Relaxed point defects in Ag2Al2TeS3 (C2)

Each is one defect in a periodic cell, named by the atoms that it adds and removes. Nearby atoms may have rearranged, and its site needn't be the most stable one. Unless it was free, the lattice is the bulk crystal's, which may come from another functional.

P in place of one S atom (Ag12Al12PS17Te6, charge +1), relaxed in r2SCAN:
48
Lattice="-3.259 8.6919 -5.3381 -3.259 -8.6919 -5.3381 -12.0361 0 0.0539" pbc="T T T"
Ag -8.558 -0.048 -9.95
S -10.341 1.65 -9.056
S -16.386 -1.274 -9.046
Al -6.105 3.22 -8.587
Al -6.041 -2.666 -8.533
Al -12.038 0.252 -8.527
S -13.912 1.404 -7.984
S -7.834 -1.433 -7.901
Al -9.775 3.166 -7.465
Al -9.72 -2.626 -7.405
Al -15.767 0.217 -7.431
S -5.434 -4.161 -6.953
S -11.437 -1.231 -6.902
P -5.45 1.731 -6.879
S -11.485 4.546 -6.902
Ag -7.216 -5.806 -6.007
Ag -13.208 -2.894 -6.02
Ag -13.207 2.859 -5.991
Ag -7.249 5.768 -5.995
Ag -6.992 0.137 -5.875
Te -3.291 4.601 -5.376
Te -3.274 -6.961 -5.335
Te -9.276 -4.069 -5.3
Te -15.285 -1.19 -5.292
Te -9.259 1.736 -5.332
Te -9.284 7.52 -5.298
Ag -5.385 -2.838 -4.693
Ag -5.294 2.815 -4.744
Ag -11.342 -5.808 -4.615
Ag -11.329 0.002 -4.602
Ag -11.339 5.773 -4.619
S -13.134 -4.129 -3.727
S -7.157 -1.214 -3.699
S -13.119 1.641 -3.7
S -7.01 4.556 -3.696
Al -8.835 -2.664 -3.181
Al -2.791 0.235 -3.215
Al -8.742 3.161 -3.188
S -4.706 -4.296 -2.7
S -4.646 1.412 -2.651
S -10.687 -1.496 -2.603
S -10.633 4.289 -2.649
Al -12.58 -2.645 -2.115
Al -6.51 0.254 -2.069
Al -12.507 3.128 -2.082
S -2.208 -1.241 -1.589
S -8.202 1.665 -1.576
Ag -9.991 0.011 -0.644

P in place of one S atom (Ag12Al12PS17Te6, charge +3), relaxed in r2SCAN:
48
Lattice="-3.259 8.6919 -5.3381 -3.259 -8.6919 -5.3381 -12.0361 0 0.0539" pbc="T T T"
S -16.423 -1.191 -9.172
Ag -8.511 0.502 -9.099
S -10.608 1.786 -9.012
Al -6.009 -2.657 -8.65
Al -5.708 3.376 -8.57
Al -12.03 0.098 -8.535
S -7.913 -1.592 -8.02
S -13.874 1.292 -7.973
Al -15.853 0.278 -7.543
Al -9.738 -2.648 -7.23
Al -10.726 2.843 -7.082
S -5.403 1.754 -6.989
S -5.4 -3.994 -6.921
S -11.41 -1.206 -6.792
S -11.645 4.785 -6.681
Ag -7.251 -5.614 -6.609
Ag -7.166 -0.029 -6.193
Ag -13.173 -2.915 -6.075
Ag -13.277 2.817 -6.006
Ag -7.568 4.972 -5.619
Te -15.274 -1.233 -5.523
Te -8.937 2.019 -5.432
Te -15.328 4.598 -5.372
Te -9.069 7.338 -5.361
Te -3.414 -6.797 -5.174
Te -9.116 -4.143 -5.222
Ag -11.173 0.401 -4.798
Ag -11.026 -6.023 -4.707
Ag -5.404 2.987 -4.664
Ag -5.255 -2.707 -4.419
Ag -11.212 5.97 -4.324
S -12.681 -4.238 -3.951
S -7.199 -1.204 -3.802
S -13.144 1.577 -3.632
Al -2.847 0.144 -3.427
S -7.106 4.379 -3.308
Al -8.874 -2.589 -3.161
Al -8.859 2.999 -2.949
S -10.727 -1.335 -2.778
S -4.687 1.288 -2.785
P -3.79 -3.368 -2.586
S -10.712 4.193 -2.587
Al -12.374 -2.768 -2.272
Al -6.506 0.116 -2.113
S -2.427 -1.755 -2.048
Al -12.634 3.135 -2.028
S -8.272 1.406 -1.468
Ag -10.339 0.031 -0.68

P in place of one S atom (Ag12Al12PS17Te6, atomic moments summing to 0.6 μB), relaxed in r2SCAN:
48
Lattice="-3.259 8.6919 -5.3381 -3.259 -8.6919 -5.3381 -12.0361 0 0.0539" pbc="T T T"
Ag -8.562 -0.005 -9.996
S -10.362 1.624 -9.066
S -16.367 -1.237 -9.034
Al -6.021 -2.644 -8.54
Al -12.048 0.229 -8.53
Al -5.985 3.166 -8.485
S -7.89 -1.479 -7.997
S -13.898 1.403 -7.958
Al -9.779 3.157 -7.476
Al -9.749 -2.656 -7.447
Al -15.754 0.229 -7.406
S -5.412 -4.099 -6.9
S -11.446 -1.253 -6.912
S -5.399 1.625 -6.91
S -11.512 4.536 -6.925
Ag -7.23 5.831 -6.096
Ag -7.184 -5.8 -6.015
Ag -7.245 0.043 -6.031
Ag -13.274 2.884 -5.961
Ag -13.199 -2.932 -5.948
Te -3.257 -6.914 -5.303
Te -9.241 -4.052 -5.323
Te -15.252 -1.172 -5.28
Te -9.305 1.756 -5.321
Te -3.276 4.636 -5.315
Te -9.314 7.509 -5.312
Ag -11.261 -5.823 -4.621
Ag -11.335 -0.024 -4.616
Ag -5.316 2.868 -4.608
Ag -11.365 5.736 -4.629
Ag -5.275 -2.867 -4.514
S -13.028 -4.164 -3.669
S -7.123 -1.205 -3.723
S -13.104 1.673 -3.665
S -7.102 4.571 -3.745
Al -8.788 -2.649 -3.187
Al -2.757 0.251 -3.218
Al -8.788 3.154 -3.196
P -4.626 -4.314 -2.645
S -10.645 -1.477 -2.624
S -4.629 1.394 -2.638
S -10.647 4.32 -2.618
Al -12.491 -2.662 -2.067
Al -6.51 0.247 -2.09
Al -12.515 3.165 -2.05
S -2.137 -1.225 -1.602
S -8.201 1.668 -1.576
Ag -10.011 0.019 -0.646

P in place of one S atom (Ag12Al12PS17Te6, charge +2, atomic moments summing to 0.7 μB), relaxed in r2SCAN:
48
Lattice="-3.259 8.6919 -5.3381 -3.259 -8.6919 -5.3381 -12.0361 0 0.0539" pbc="T T T"
Ag -8.651 -0.113 -10.013
S -10.506 1.503 -9.195
S -16.444 -1.127 -8.975
Al -6.078 -2.581 -8.561
Al -12.183 0.161 -8.551
Al -5.689 3.278 -8.23
S -7.944 -1.457 -7.983
S -13.946 -4.365 -7.943
S -13.912 1.436 -7.865
Al -9.84 3.019 -7.672
Al -9.786 -2.664 -7.44
Al -15.745 0.253 -7.312
S -5.508 -4.052 -6.951
S -11.389 4.537 -7.03
S -11.499 -1.272 -6.919
S -5.376 1.656 -6.74
Ag -7.255 -5.75 -6.078
Ag -7.243 0.024 -6.024
Ag -13.186 -2.961 -5.946
Ag -13.049 2.897 -5.873
Ag -7.068 6.264 -5.592
Te -9.292 1.784 -5.422
Te -9.303 -4.068 -5.338
Te -15.167 4.647 -5.281
Te -9.512 7.454 -5.337
Te -15.222 -1.223 -5.239
Te -3.655 -6.594 -4.991
Ag -11.31 0.001 -4.699
Ag -11.202 -5.973 -4.641
Ag -5.354 -2.815 -4.595
Ag -11.57 5.651 -4.637
Ag -5.197 2.983 -4.512
S -7.104 -1.202 -3.772
S -7.09 4.543 -3.739
S -12.862 -4.133 -3.65
S -13.051 1.636 -3.576
P -4.605 -4.794 -3.378
Al -8.783 -2.647 -3.257
Al -2.762 0.243 -3.193
Al -8.838 3.171 -3.235
S -10.58 -1.394 -2.651
S -4.634 1.368 -2.625
Al -6.539 0.259 -2.115
Al -12.596 3.25 -2.059
Al -12.376 -2.613 -2.045
S -2.104 -1.261 -1.615
S -8.267 1.665 -1.623
Ag -9.636 -0.278 -0.601

One S vacancy (Ag16Al16S23Te8), relaxed in HSE06:
63
Lattice="12.061 0 -0.0421 5.5191 0 -10.7257 -2.7596 11.6631 5.3629" pbc="T T T"
S 13.683 1.652 -9.1
Al 11.975 0.25 -8.572
Al 6.027 3.089 -8.573
S 16.211 4.301 -8.128
S 10.08 1.418 -8.031
Al 8.113 0.35 -7.55
Al 14.365 3.129 -7.511
Al 8.27 6.049 -7.51
S 12.67 4.543 -6.978
S 6.596 7.469 -6.975
Ag 5.826 1.315 -6.666
Ag 10.846 2.892 -6.056
Ag 4.733 5.841 -6.117
Ag 10.787 8.757 -6.084
Te 3.173 1.678 -5.461
Te 8.784 4.638 -5.384
Te 14.802 7.621 -5.398
Te 8.759 10.501 -5.331
Ag 13.042 0.068 -4.755
Ag 12.798 5.863 -4.659
Ag 6.717 8.751 -4.652
Ag 12.751 11.599 -4.67
Ag 6.822 3.142 -4.236
S 11.057 1.602 -3.787
S 10.959 7.503 -3.754
S 4.887 10.427 -3.751
S 4.87 4.675 -3.729
Al 9.303 0.23 -3.292
Al 3.295 3.112 -3.262
Al 9.275 6.073 -3.25
Al 3.177 9.032 -3.211
S 13.457 4.24 -2.769
S 7.398 7.23 -2.686
S 7.417 1.331 -2.643
S 1.361 10.214 -2.6
Al 11.572 3.127 -2.181
Al 5.502 0.181 -2.123
Al 5.498 6.134 -2.102
Al 11.57 9.025 -2.15
S 9.883 4.553 -1.671
S 3.853 1.657 -1.619
S 3.806 7.537 -1.599
S 9.837 10.416 -1.612
Ag 1.99 5.808 -0.752
Ag 1.981 0.001 -0.728
Ag 8.055 2.912 -0.695
Ag 7.959 8.802 -0.714
Te 5.907 10.575 -0.066
Te 12.005 1.73 -0.032
Te 6.025 4.683 -0.016
Te 12.052 7.584 -0.037
Ag 4.013 2.913 0.686
Ag 10.014 5.849 0.666
Ag 3.938 8.777 0.762
S 2.164 4.534 1.624
S 8.182 7.497 1.571
S 2.129 10.422 1.62
Al 6.528 6.04 2.133
Al 0.503 8.979 2.145
S 10.676 10.135 2.621
S 4.643 7.188 2.688
Al 8.798 8.991 3.18
S 7.1 10.399 3.681
